Relaxed point defects in Ru2Si3 (Pbcn)

Each is one defect in a periodic cell, named by the atoms that it adds and removes. Nearby atoms may have rearranged, and its site needn't be the most stable one. Unless it was free, the lattice is the bulk crystal's, which may come from another functional.

One interstitial H atom (HRu32Si48), relaxed in r2SCAN with the lattice free:
81
Lattice="0.0021 8.9291 5.5536 -0.0097 -8.9375 5.5671 11.0682 0.0031 5.5528" pbc="T T T"
Si 0.816 -1.866 2.488
Si 1.988 0.566 3.275
Ru 2.707 -1.678 4.097
Ru 2.785 2.815 4.102
Ru 5.526 -0.68 4.175
Si 1.486 -3.586 4.982
Si 4.066 0.94 4.984
Si 1.511 5.339 4.991
Si 9.089 0.582 5.084
Si 4.712 -2.626 5.245
Si 0.799 1.855 5.247
Si 0.789 -7.092 5.275
Si 6.351 2.627 5.888
Si 3.541 -5.054 6.049
Si 1.991 -0.545 6.009
Si 7.015 -0.9 6.147
Si 3.545 3.88 6.057
Ru 2.694 -7.279 6.892
Ru 0.008 -3.778 6.945
Ru 2.819 -2.806 6.873
Ru 11.057 0.34 6.933
Ru 2.698 1.662 6.88
Ru 5.529 4.817 6.947
Ru 2.809 6.118 6.88
Ru 5.521 -4.121 6.952
Ru 8.242 -2.813 7.021
Ru 5.521 0.679 6.954
Ru 8.344 1.663 7.032
Si 1.465 -5.389 7.754
Si 4.036 -0.908 7.765
Si 1.477 3.559 7.775
Si 4.059 7.998 7.766
Si 7.485 -5.055 7.871
Si 0.898 -1.78 7.935
Si 9.061 -0.572 7.865
Si 7.507 3.897 7.868
Si 4.694 -6.323 8.03
Si 4.701 2.61 8.036
Si 6.335 -2.631 8.649
Si 10.239 1.811 8.655
Si 6.375 6.296 8.659
Si 3.535 -3.897 8.821
Si 1.952 0.571 8.836
Si 3.54 5.028 8.828
Si 7.013 -8.045 8.926
Si 9.551 -3.592 8.923
Si 7.006 0.882 8.914
Si 10.055 5.917 8.953
H 9.339 4.052 9.246
Ru 11.049 -5.164 9.738
Ru 5.509 -4.835 9.737
Ru 2.704 -1.667 9.663
Ru 5.518 -0.698 9.732
Ru 11.059 -0.347 9.719
Ru 2.795 2.781 9.664
Ru 11.015 3.826 9.699
Ru 5.515 4.101 9.73
Ru 8.237 -6.14 9.816
Ru 8.337 -1.679 9.802
Ru 8.23 2.772 9.817
Ru 8.341 7.298 9.795
Si 7.486 -3.892 10.639
Si 9.061 0.552 10.643
Si 4.02 0.876 10.55
Si 7.493 5.047 10.625
Si 4.692 -2.643 10.804
Si 10.232 -1.85 11.406
Si 6.326 2.607 11.44
Si 10.241 7.105 11.499
Si 1.975 -0.598 11.624
Si 9.492 -5.29 11.726
Si 6.963 -0.985 11.703
Si 9.535 3.57 11.735
Ru 11.05 0.347 12.505
Ru 5.518 0.658 12.512
Ru 11.054 5.133 12.506
Ru 8.258 -2.825 12.593
Ru 8.334 1.664 12.584
Si 9.019 -0.571 13.366
Si 10.232 1.83 14.211
Ru 11.034 -0.448 15.272

One interstitial He atom (HeRu32Si48), relaxed in r2SCAN with the lattice free:
81
Lattice="0.0009 8.9604 5.5434 0.0009 -8.9603 5.5432 11.1112 -0.0001 -5.5416" pbc="T T T"
Si 9.153 -0.575 -3.223
Si 10.285 1.858 -2.45
Si 9.429 -3.812 -2.247
Si 7.045 0.913 -2.211
Ru 5.55 -0.672 -1.395
Ru 8.37 -1.696 -1.303
Ru 8.284 2.81 -1.32
Si 4.086 0.936 -0.581
Si 7.521 -3.897 -0.457
Si 9.101 0.571 -0.5
Si 7.555 5.052 -0.482
Si 4.733 -2.624 -0.331
Si 6.378 2.622 0.285
Si 10.28 7.115 0.314
Si 10.252 -1.772 0.398
Si 2.004 -0.538 0.449
Si 9.679 -5.412 0.576
Si 7.03 -0.914 0.56
Si 9.682 3.525 0.565
Ru 2.841 -2.782 1.292
Ru 2.737 1.686 1.31
Ru 8.389 -7.269 1.45
Ru 5.559 -4.115 1.38
Ru 0.003 0.371 1.374
Ru 5.559 0.69 1.38
Ru 8.382 1.686 1.449
Ru 5.559 4.851 1.38
Ru 11.108 5.177 1.382
Ru 8.278 -2.782 1.468
Ru 8.273 6.176 1.452
Si 4.088 -0.913 2.199
Si 1.437 3.526 2.195
Si 7.555 -5.036 2.283
Si 9.114 -0.538 2.31
Si 7.497 3.879 2.258
Si 4.738 -6.316 2.443
Si 0.867 -1.772 2.361
Si 4.741 2.622 2.474
Si 6.385 -2.624 3.09
Si 10.292 1.831 3.085
Si 6.379 6.34 3.084
Si 3.599 -3.897 3.217
Si 3.564 5.052 3.241
Si 9.642 -3.549 3.334
Si 2.017 0.571 3.26
Si 7.033 0.936 3.341
Ru 2.824 -6.134 4.085
Ru 5.563 -4.832 4.149
He 0.001 -2.698 4.149
Ru 2.748 -1.696 4.063
Ru 2.835 2.81 4.08
Ru 2.732 7.287 4.073
Ru 0.004 -5.233 4.15
Ru 8.387 -1.673 4.23
Ru 5.568 -0.672 4.154
Ru 0.003 -0.264 4.15
Ru 8.296 2.826 4.218
Ru 0.004 3.813 4.151
Ru 5.557 4.128 4.153
Si 1.688 -3.809 5.005
Si 4.075 0.915 4.97
Si 1.477 5.412 4.968
Si 9.125 0.567 5.067
Si 0.828 -7.129 5.217
Si 4.74 -2.62 5.219
Si 0.834 1.858 5.21
Si 6.382 2.644 5.859
Si 3.621 -5.081 6.045
Si 1.966 -0.574 5.983
Si 3.564 3.925 6.02
Si 7.042 -0.901 6.118
Ru 0.012 -3.783 6.921
Ru 2.846 -2.784 6.851
Ru 0.005 0.371 6.927
Ru 5.56 0.696 6.923
Ru 2.731 1.691 6.853
Si 4.077 -0.899 7.728
Si 1.444 3.551 7.728
Si 0.839 -1.845 7.989
Si 1.995 0.567 8.779
Ru 0.004 -0.349 9.694

One interstitial N atom (NRu32Si48, net moment 1 μB), relaxed in r2SCAN with the lattice free:
81
Lattice="0.0004 8.9826 5.5636 -0.0143 -8.9603 5.5281 11.1209 0.0203 5.5321" pbc="T T T"
Ru 0.052 0.283 1.267
Si 0.825 -1.825 2.406
Si 1.984 0.589 3.217
Ru 0.02 -5.186 4.124
Ru 2.715 -1.665 4.062
Ru 5.555 -0.676 4.128
Ru 2.846 2.797 4.062
Ru 0.01 3.876 4.21
Si 1.413 -3.493 4.921
Si 9.069 0.545 4.951
Si 4.07 0.911 4.951
Si 1.406 5.536 4.986
Si 0.889 -7.179 5.092
Si 4.737 -2.625 5.194
Si 0.85 1.914 5.252
Si 6.361 2.631 5.852
Si 3.577 -5.046 5.965
Si 2.004 -0.54 6.007
Si 3.567 3.931 5.997
Si 7.101 -0.82 6.104
Ru 2.741 -7.266 6.809
Ru 2.812 -2.82 6.832
Ru 2.716 1.71 6.831
Ru 5.551 -4.11 6.905
Ru 0.006 -3.736 6.888
Ru 5.501 0.676 6.905
Ru 5.564 4.838 6.919
Ru -0.001 5.193 6.948
Ru 2.846 6.165 6.858
Ru 8.291 -2.795 6.978
Ru 8.26 1.593 6.97
N 10.252 2.137 7.15
Si 1.578 -5.257 7.721
Si 4.14 -1.014 7.708
Si 1.516 3.618 7.724
Si 4.103 8.048 7.746
Si 7.536 -5.039 7.817
Si 9.143 -0.58 7.845
Si 7.576 3.941 7.806
Si 4.721 -6.319 7.958
Si 0.822 -1.811 7.951
Si 4.728 2.651 7.971
Si 6.392 -2.633 8.614
Si 6.38 6.347 8.625
Si 2.007 0.55 8.74
Si 6.981 -7.983 8.844
Si 3.567 -3.903 8.792
Si 10.291 1.925 8.843
Si 3.557 5.065 8.808
Si 9.606 -3.601 8.866
Si 6.949 0.974 8.876
Si 9.703 5.496 8.856
Ru 2.733 -1.665 9.605
Ru 11.078 -0.262 9.619
Ru 2.845 2.802 9.599
Ru 5.564 -4.834 9.671
Ru 5.547 -0.681 9.685
Ru 5.547 4.148 9.695
Ru 8.303 -6.155 9.76
Ru 8.38 -1.695 9.761
Ru 8.247 2.815 9.769
Ru 8.381 7.293 9.76
Si 4.081 0.932 10.491
Si 7.556 -3.926 10.607
Si 9.052 0.556 10.608
Si 7.532 5.083 10.596
Si 4.733 -2.635 10.751
Si 10.264 -1.794 11.365
Si 6.361 2.667 11.408
Si 10.292 7.155 11.392
Si 9.845 -5.5 11.627
Si 6.985 -0.945 11.644
Si 2.05 -0.563 11.567
Si 9.591 3.655 11.647
Ru 11.107 0.382 12.411
Ru 8.262 -2.765 12.529
Ru 5.553 0.704 12.453
Ru 8.377 1.728 12.537
Si 9.106 -0.529 13.348
Si 10.297 1.887 14.119
Ru 11.094 -0.325 15.169

One interstitial Li atom (LiRu32Si48), relaxed in r2SCAN with the lattice free:
81
Lattice="-0.0063 8.9451 5.5654 -0.0063 -8.9451 5.5654 11.0915 0 5.553" pbc="T T T"
Si 0.82 -1.853 2.453
Si 1.898 0.643 3.293
Ru 2.698 -1.67 4.094
Ru 5.532 -0.698 4.139
Ru 2.812 2.81 4.095
Si 1.476 -3.571 4.971
Si 4.074 0.924 4.976
Si 1.496 5.363 4.991
Si 9.097 0.57 5.052
Si 0.814 -7.107 5.231
Si 4.696 -2.619 5.24
Si 0.808 1.873 5.276
Si 6.363 2.617 5.86
Si 3.545 -5.044 6.03
Si 1.973 -0.577 6.036
Si 7.035 -0.899 6.115
Si 3.53 3.893 6.063
Ru 2.72 -7.304 6.88
Ru 5.537 -4.124 6.938
Ru 2.808 -2.805 6.865
Ru 11.084 0.357 6.929
Ru 5.537 0.673 6.938
Ru 2.712 1.657 6.875
Ru 5.537 4.78 6.938
Ru -0.009 5.147 6.948
Ru 2.824 6.172 6.861
Ru 8.265 -2.805 7.011
Ru 8.362 1.657 7.001
Si 1.473 -5.384 7.758
Si 7.528 -5.044 7.847
Si 4.039 -0.899 7.762
Si 9.101 -0.577 7.84
Si 1.474 3.555 7.77
Si 7.544 3.893 7.814
Si 3.778 8.356 7.82
Si 4.712 -6.304 8.014
Si 0.808 -1.856 8.019
Si 4.711 2.617 8.016
Si 6.377 -2.619 8.636
Si 10.266 1.873 8.6
Si 3.531 -3.936 8.778
Si 1.977 0.57 8.824
Si 3.559 5.059 8.801
Si 6.403 6.207 8.785
Si 7.007 -8.039 8.914
Si 9.598 -3.571 8.905
Si 6.999 0.924 8.9
Si 9.577 5.363 8.885
Ru 2.704 -1.682 9.637
Ru 11.083 -5.162 9.715
Ru 5.539 -4.841 9.714
Ru 5.542 -0.698 9.738
Ru 11.083 -0.367 9.715
Ru 2.811 2.8 9.659
Ru 11.083 3.79 9.715
Ru 5.529 4.104 9.728
Ru 8.256 -6.145 9.783
Ru 8.376 -1.67 9.782
Ru 8.262 2.81 9.781
Ru 8.363 7.263 9.805
Si 4.061 0.906 10.527
Si 7.509 -3.887 10.641
Si 9.175 0.643 10.583
Si 4.665 -2.738 10.657
Si 7.537 5.009 10.664
Si 10.253 -1.853 11.423
Si 6.355 2.641 11.427
Si 10.259 7.089 11.423
Si 1.934 -0.592 11.565
Si 7.29 -0.589 11.621
Si 9.594 -5.39 11.672
Si 9.595 3.561 11.684
Ru 11.076 -3.798 12.494
Li 5.531 -1.728 12.504
Ru 11.081 0.357 12.5
Ru 5.531 0.73 12.504
Ru 8.244 -2.773 12.581
Ru 8.348 1.641 12.562
Si 9.128 -0.592 13.442
Si 10.254 1.838 14.211
Ru 11.076 -0.36 15.28

One interstitial Fe atom (FeRu32Si48, net moment 2 μB), relaxed in r2SCAN with the lattice free:
81
Lattice="-0.0023 8.9907 5.5435 -0.0023 -8.9907 5.5435 11.1061 0 5.539" pbc="T T T"
Ru 0.001 0.351 1.372
Si 0.827 -1.851 2.425
Si 1.916 0.617 3.265
Ru 2.704 -1.684 4.071
Ru 5.546 -0.685 4.127
Ru 2.813 2.805 4.073
Si 1.446 -3.553 4.946
Si 9.091 0.546 5.03
Si 4.096 0.936 4.958
Si 1.477 5.394 4.97
Si 0.818 -7.151 5.204
Si 4.707 -2.63 5.203
Si 0.807 1.863 5.243
Si 6.378 2.618 5.852
Si 3.549 -5.04 5.99
Si 1.979 -0.574 6.009
Si 3.525 3.908 6.027
Si 7.027 -0.934 6.084
Ru 2.718 -7.325 6.846
Ru 2.81 -2.811 6.833
Ru 2.709 1.664 6.847
Ru 2.818 6.2 6.833
Ru 5.547 -4.12 6.915
Ru 5.547 0.656 6.915
Ru 5.547 4.665 6.915
Ru -0.003 5.173 6.921
Ru 8.284 -2.811 6.996
Ru 8.386 1.664 6.983
Si 1.461 -5.427 7.721
Si 4.067 -0.934 7.745
Si 1.451 3.543 7.732
Si 7.545 -5.04 7.839
Si 9.115 -0.574 7.82
Si 7.569 3.908 7.802
Si 3.847 8.374 7.762
Si 4.702 -6.286 7.966
Si 0.809 -1.864 7.984
Si 4.716 2.618 7.978
Si 6.387 -2.63 8.627
Si 10.287 1.863 8.587
Si 6.404 6.238 8.714
Si 3.538 -3.955 8.751
Si 2.004 0.546 8.799
Si 3.559 5.064 8.763
Si 6.924 -7.961 8.89
Si 9.648 -3.553 8.884
Si 6.998 0.936 8.872
Si 9.618 5.394 8.86
Ru 2.701 -1.726 9.596
Ru 2.817 2.803 9.615
Ru 11.1 -5.188 9.684
Ru 5.555 -4.85 9.668
Ru 5.549 -0.685 9.703
Ru 11.1 -0.372 9.684
Ru 11.1 3.796 9.684
Ru 5.537 4.141 9.705
Ru 8.275 -6.188 9.758
Ru 8.39 -1.684 9.759
Ru 8.282 2.805 9.757
Ru 8.391 7.265 9.777
Si 4.168 1.029 10.483
Si 7.533 -3.926 10.61
Si 9.178 0.617 10.565
Si 7.554 5.036 10.622
Si 4.688 -2.753 10.659
Si 10.267 -1.851 11.404
Si 6.39 2.705 11.407
Si 10.283 7.127 11.39
Si 1.962 -0.578 11.509
Si 9.641 -5.448 11.641
Si 7.245 -0.616 11.611
Si 9.631 3.564 11.652
Ru 11.095 -3.818 12.452
Ru 8.274 -2.791 12.54
Fe 5.545 -1.757 12.458
Ru 11.094 0.351 12.457
Ru 5.545 0.837 12.458
Ru 8.374 1.666 12.527
Si 9.127 -0.578 13.408
Si 10.274 1.84 14.169
Ru 11.098 -0.361 15.228

One interstitial P atom (PRu32Si48), relaxed in r2SCAN with the lattice free:
81
Lattice="0.0232 8.9035 5.6528 0.0463 -8.8626 5.5872 11.0543 -0.0349 -5.55" pbc="T T T"
Ru 11.038 0.308 -4.123
Si 9.043 -0.739 -3.227
Si 10.241 1.787 -2.396
Si 9.467 -3.609 -2.176
Si 7.182 0.65 -2.147
Ru 11.074 -5.22 -1.353
Ru 5.536 -0.824 -1.445
Ru 8.207 2.652 -1.302
Ru 11.067 3.776 -1.324
Ru 8.386 -1.622 -1.14
Si 4.322 1.306 -0.478
Si 7.548 -3.899 -0.439
Si 9.119 0.537 -0.374
Si 4.687 -2.687 -0.287
Si 10.299 -1.917 0.377
Si 1.966 -0.535 0.352
Si 6.399 2.556 0.4
Si 9.346 3.787 0.431
Si 10.202 7.035 0.539
Si 9.425 -5.277 0.615
Si 6.887 -1.093 0.647
Ru 2.8 -2.861 1.305
Ru 5.565 -4.115 1.439
Ru 2.762 1.608 1.405
Ru 8.262 5.924 1.394
Ru 8.341 -7.342 1.476
Ru 8.313 -2.88 1.545
Ru 11.075 0.392 1.51
Ru 5.559 0.621 1.489
Ru 8.349 1.673 1.519
Ru 5.514 4.837 1.459
Ru 11.047 4.988 1.547
Si 3.934 -0.852 2.219
Si 9.091 -0.591 2.319
Si 4.767 -6.224 2.37
Si 7.545 -5.085 2.379
Si 10.262 2.621 2.409
Si 1.682 3.701 2.418
Si 7.472 3.82 2.396
Si 0.851 -1.866 2.517
Si 4.766 2.51 2.633
Si 6.399 -2.56 3.073
Si 6.61 6.175 3.229
Si 3.647 -3.813 3.285
Si 10.007 -3.156 3.449
Si 2.001 0.541 3.361
Si 7.187 0.759 3.446
Si 3.568 4.969 3.444
Ru 2.814 7.16 4.128
Ru 2.763 -5.914 4.189
Ru 5.525 -4.937 4.247
Ru 2.759 -1.673 4.174
Ru 2.874 2.689 4.207
Ru 8.367 -1.646 4.276
Ru 5.572 -0.708 4.255
Ru 0.049 -0.379 4.259
Ru 8.311 2.755 4.341
Ru 5.596 4.043 4.276
Si 7.512 -3.856 4.983
Si 1.647 -3.687 4.996
Si 1.143 5.742 5.036
Si 9.359 0.648 5.118
Si 4.013 0.759 5.124
Si 4.777 -2.673 5.233
Si 0.828 1.858 5.307
Si 6.419 2.5 5.948
Si 0.771 -6.422 6.026
Si 2.004 -0.576 6.12
Si 3.599 3.857 6.079
Si 3.629 -5.073 6.172
Si 7.244 -0.77 6.215
Ru 0.075 -3.874 6.961
Ru 2.855 -2.906 6.979
Ru 5.507 0.591 7.117
Ru 2.757 1.645 7.053
Si 4.718 -1.621 7.699
Si 1.807 3.798 7.82
Si 0.985 -1.792 7.995
P 3.667 0.353 8.861
Si 0.992 1.442 9.1
Ru 0.096 -0.67 9.848

One interstitial C atom (CRu32Si48), relaxed in r2SCAN with the lattice free:
81
Lattice="0.0005 9.0296 5.5822 0.0142 -8.9945 5.526 11.0464 -0.026 -5.5396" pbc="T T T"
Ru 11.037 0.356 -4.159
Si 9.051 -0.581 -3.264
Si 10.221 1.85 -2.459
Si 9.61 -3.583 -2.207
Si 6.985 0.912 -2.203
Ru 5.515 -0.695 -1.384
Ru 11.031 -0.364 -1.376
Ru 11.03 3.787 -1.386
Ru 8.332 -1.7 -1.323
Ru 8.23 2.816 -1.314
Si 4.154 1.022 -0.564
Si 7.515 -3.951 -0.493
Si 9.055 0.573 -0.463
Si 7.488 5.088 -0.472
Si 4.668 -2.631 -0.29
Si 10.217 -1.854 0.332
Si 6.366 2.683 0.337
Si 10.236 7.161 0.329
Si 2.011 -0.503 0.459
Si 9.63 -5.481 0.563
Si 6.954 -0.955 0.564
Si 9.527 3.666 0.577
Ru 2.726 1.718 1.288
Ru 8.345 -7.317 1.438
Ru 5.452 -4.174 1.376
Ru 11.036 -3.817 1.374
Ru 2.786 -2.566 1.412
Ru 11.036 0.351 1.392
Ru 5.564 0.729 1.387
Ru 5.537 4.877 1.405
Ru 8.205 -2.814 1.45
Ru 8.36 1.726 1.472
Ru 8.265 6.177 1.481
Si 4.062 -0.8 2.229
Si 1.526 3.661 2.208
Si 7.471 -5.08 2.267
Si 9.045 -0.557 2.292
Si 7.507 3.945 2.33
Si 4.716 -6.385 2.447
Si 0.799 -1.753 2.455
Si 4.726 2.662 2.463
Si 6.326 -2.651 3.073
Si 10.235 1.85 3.112
Si 6.327 6.368 3.134
Si 3.559 -3.88 3.234
Si 1.971 0.597 3.231
Si 9.548 -3.621 3.321
Si 3.552 5.074 3.283
Si 6.997 0.963 3.359
Ru 2.841 2.736 4.036
Ru 2.848 -6.171 4.067
Ru 0.03 -5.177 4.131
Ru 5.536 -4.85 4.149
Ru 2.734 -1.638 4.126
Ru 2.692 7.29 4.118
Ru 8.356 -1.696 4.234
Ru 5.561 -0.691 4.156
Ru 5.529 4.154 4.183
Ru 8.258 2.827 4.252
Si 1.475 -3.536 4.945
Si 1.487 5.41 4.941
Si 3.993 0.805 4.956
Si 9.063 0.572 5.082
Si 0.841 -7.125 5.217
Si 4.711 -2.631 5.236
Si 0.822 1.836 5.202
Si 6.349 2.639 5.872
Si 3.564 -5.041 6.01
Si 1.944 -0.604 6.039
Si 3.555 3.714 6.014
Si 6.975 -0.963 6.126
C 2.035 4.601 6.555
Ru 2.808 -2.815 6.87
Ru 5.549 0.686 6.941
Ru 2.745 1.522 6.894
Ru 0.072 5.253 6.916
Si 3.995 -0.847 7.759
Si 1.426 3.339 7.794
Si 0.798 -1.837 8.014
Si 2.046 0.568 8.897
Ru 0.012 -0.308 9.71

One interstitial F atom (FRu32Si48, net moment 1 μB), relaxed in r2SCAN with the lattice free:
81
Lattice="0.0046 8.964 5.5231 0.0186 -9.0002 5.581 11.1014 0.0095 -5.529" pbc="T T T"
Ru 11.072 0.361 -4.163
Si 9.088 -0.567 -3.24
Si 10.232 1.828 -2.459
Si 9.676 -3.523 -2.191
Si 6.927 1.03 -2.222
Ru 11.088 -5.181 -1.384
Ru 5.605 -0.646 -1.363
Ru 11.079 -0.356 -1.385
Ru 11.054 3.775 -1.417
Ru 8.405 -1.715 -1.3
Ru 8.244 2.825 -1.339
Si 4.386 1.295 -0.632
Si 9.057 0.554 -0.511
Si 7.511 5.075 -0.516
Si 7.559 -3.963 -0.443
Si 4.692 -2.607 -0.302
Si 10.309 -1.874 0.328
Si 10.266 7.127 0.285
Si 1.933 -0.611 0.407
Si 6.393 2.689 0.357
Si 9.644 -5.465 0.577
Si 7.024 -0.945 0.573
Si 9.607 3.569 0.557
Ru 2.791 -2.827 1.329
Ru 2.727 1.641 1.255
Ru 5.548 -4.144 1.395
Ru 11.102 -3.844 1.39
Ru 11.11 0.347 1.384
Ru 5.557 0.691 1.384
Ru 8.362 1.682 1.442
Ru 5.527 4.913 1.373
Ru 11.068 5.19 1.36
Ru 8.262 6.164 1.437
Ru 8.352 -7.329 1.471
Ru 8.281 -2.816 1.467
Si 3.98 -0.845 2.162
Si 1.418 3.496 2.157
Si 7.539 -5.076 2.287
Si 9.12 -0.584 2.293
Si 7.536 3.938 2.3
Si 4.677 -6.33 2.38
Si 0.806 -1.843 2.442
Si 4.712 2.606 2.479
Si 6.373 -2.63 3.059
Si 10.223 1.872 3.055
Si 3.595 -3.898 3.232
Si 1.955 0.556 3.218
Si 6.452 6.275 3.181
Si 9.625 -3.598 3.346
Si 7.005 0.901 3.335
Si 3.512 4.995 3.257
Ru 2.799 2.775 4.014
Ru 2.811 -6.062 4.091
Ru 2.726 -1.686 4.088
Ru 5.541 -0.71 4.143
Ru 5.55 4.12 4.139
Ru 2.645 7.046 4.079
Ru 5.54 -4.911 4.177
Ru 8.373 -1.712 4.232
Ru 11.082 -0.367 4.16
Ru 8.254 2.774 4.225
Si 1.532 -3.649 4.965
Si 9.115 0.555 5.043
Si 3.966 0.796 4.989
Si 1.478 5.283 4.95
Si 4.739 -2.688 5.16
Si 0.781 1.83 5.173
Si 0.826 -7.121 5.283
Si 6.351 2.576 5.832
Si 3.577 3.918 5.948
Si 3.539 -5.083 6.095
Si 7.09 -0.883 6.112
Si 2.056 -0.589 6.088
Ru 2.667 1.831 6.735
Ru 2.837 -2.857 6.866
Ru 5.525 0.612 6.927
Si 4.611 -1.491 7.634
Si 1.575 3.737 7.684
Si 0.831 -1.917 8.014
Si 1.641 0.961 8.641
F 2.979 0 8.845

One interstitial O atom (ORu32Si48), relaxed in r2SCAN with the lattice free:
81
Lattice="0.0166 9.0034 5.581 0.0059 -8.9679 5.5244 11.089 -0.0112 -5.5303" pbc="T T T"
Ru 11.075 0.33 -4.164
Si 9.103 -0.597 -3.247
Si 10.285 1.831 -2.42
Si 9.541 -3.658 -2.212
Si 7.089 0.811 -2.21
Ru 11.086 -5.198 -1.388
Ru 5.531 -0.723 -1.393
Ru 11.084 -0.38 -1.391
Ru 8.347 -1.703 -1.315
Ru 8.272 2.786 -1.248
Si 4.096 0.92 -0.584
Si 7.47 -3.903 -0.487
Si 9.109 0.55 -0.454
Si 7.527 5.01 -0.453
Si 4.709 -2.665 -0.334
Si 10.265 -1.854 0.327
Si 6.364 2.616 0.306
Si 10.279 7.074 0.324
Si 1.976 -0.593 0.459
Si 9.504 -5.245 0.596
Si 7.06 -0.89 0.59
Si 9.665 3.483 0.609
Ru 2.801 -2.834 1.295
Ru 2.714 1.664 1.311
Ru 5.524 -4.149 1.36
Ru 8.278 -2.841 1.436
Ru 11.093 0.337 1.389
Ru 5.522 0.674 1.371
Ru 5.535 4.826 1.394
Ru 11.088 5.148 1.419
Ru 8.352 1.643 1.503
Ru 8.257 6.181 1.476
Ru 8.399 -7.146 1.556
Si 4.06 -0.963 2.167
Si 1.463 3.542 2.202
Si 7.491 -5.066 2.335
Si 9.101 -0.593 2.317
Si 7.559 3.92 2.253
Si 4.719 -6.374 2.447
Si 0.794 -1.886 2.439
Si 4.679 2.667 2.408
Si 6.349 -2.658 3.06
Si 10.267 1.858 3.076
Si 6.356 6.333 3.098
Si 3.539 -3.94 3.239
Si 9.582 -3.705 3.329
Si 2.005 0.548 3.259
Si 3.565 5.048 3.264
Si 6.701 1.288 3.386
Ru 2.828 -6.195 4.062
Ru 5.536 -4.854 4.139
Ru 2.703 -1.703 4.069
Ru 5.509 -0.681 4.101
Ru 2.831 2.797 4.093
Ru 2.721 7.274 4.104
Ru 8.379 -1.862 4.156
Ru 11.106 -0.359 4.163
Ru 0.024 3.773 4.179
Ru 5.552 4.079 4.169
Ru 8.283 2.913 4.256
Si 1.421 -3.535 4.954
Si 4.086 0.928 4.982
Si 1.475 5.397 4.99
O 8.13 -0.118 5.143
Si 0.855 -7.111 5.211
Si 4.71 -2.643 5.198
Si 9.402 0.93 5.226
Si 0.842 1.825 5.227
Si 6.402 2.664 5.948
Si 3.538 -5.04 5.988
Si 1.999 -0.575 6.022
Si 3.562 3.91 6.039
Si 6.974 -0.959 6.098
Ru 2.831 -2.803 6.846
Ru 0.02 -3.788 6.926
Ru 5.553 0.681 6.948
Ru 2.732 1.68 6.869
Si 4.069 -0.911 7.753
Si 1.485 3.571 7.765
Si 0.824 -1.851 7.996
Si 2 0.571 8.814

One interstitial S atom (Ru32SSi48, net moment 0.9 μB), relaxed in r2SCAN with the lattice free:
81
Lattice="0.0657 8.8542 5.6159 -0.0051 -8.8592 5.6236 11.1353 0.0472 -5.5588" pbc="T T T"
Si 9.146 -0.539 -3.178
Si 10.32 1.877 -2.434
Si 9.552 -3.71 -2.155
Si 6.887 1.087 -2.214
Ru 5.629 -0.661 -1.372
Ru 8.472 -1.728 -1.291
Ru 8.299 2.752 -1.331
Si 9.118 0.564 -0.519
Si 4.27 1.095 -0.507
Si 7.532 -3.887 -0.439
Si 4.712 -2.558 -0.263
Si 10.385 -1.921 0.278
Si 6.407 2.64 0.398
Si 9.447 3.878 0.391
Si 2.016 -0.583 0.459
Si 9.468 -5.212 0.627
Si 7.136 -0.937 0.56
Si 10.348 7.047 0.602
Si 3.781 3.761 0.667
Ru 2.815 -2.832 1.333
Ru 5.594 -4.09 1.392
Ru 0.025 0.336 1.411
Ru 5.651 0.628 1.411
Ru 2.825 1.594 1.41
Ru 5.636 4.981 1.381
Ru 8.393 -7.265 1.5
Ru 8.39 -2.83 1.492
Ru 11.138 0.418 1.468
Ru 8.426 1.666 1.453
Ru 8.403 6.022 1.499
Si 3.99 -0.824 2.197
Si 9.21 -0.61 2.291
Si 10.392 2.65 2.277
Si 4.704 -6.208 2.416
Si 7.585 -4.996 2.381
Si 1.778 3.73 2.406
Si 7.474 3.801 2.374
Si 0.858 -1.92 2.561
Si 6.458 -2.553 3.059
Si 4.925 1.918 3.167
Si 6.563 6.212 3.225
Si 3.697 -3.816 3.303
Si 1.983 0.538 3.321
Si 10.06 -3.1 3.43
Si 7.385 0.726 3.403
Si 3.689 4.983 3.372
Ru 5.616 -0.599 4.149
Ru 2.813 7.154 4.108
Ru 0.084 -5.282 4.19
Ru 5.64 -4.796 4.204
Ru 2.795 -1.683 4.154
Ru 0.026 -0.405 4.217
Ru 2.915 2.679 4.159
Ru 0.038 3.785 4.192
Ru 5.671 3.996 4.2
Ru 2.925 -5.863 4.292
Ru 8.367 -1.594 4.28
Ru 11.074 -0.805 4.289
Ru 8.429 2.78 4.296
Si 1.754 -3.762 5.028
Si 1.181 5.7 5.002
Si 7.523 -3.739 5.094
Si 9.378 0.638 5.122
Si 4.842 -2.577 5.209
Si 3.974 0.637 5.167
Si 0.851 1.842 5.281
Si 6.487 2.544 5.943
Si 3.642 3.841 6.045
Si 0.789 -6.387 6.121
Si 1.993 -0.61 6.102
Si 7.306 -0.731 6.23
Ru 0.087 -3.929 6.931
Ru 2.767 1.63 6.86
Ru 2.875 -2.849 6.976
Ru 5.616 0.615 7.04
Ru 0.062 4.944 7.097
Si 4.644 -1.452 7.781
Si 1.894 3.703 7.844
Si 0.955 -1.849 7.974
S 2.722 0.691 8.987
Si 0.675 1.272 9.259
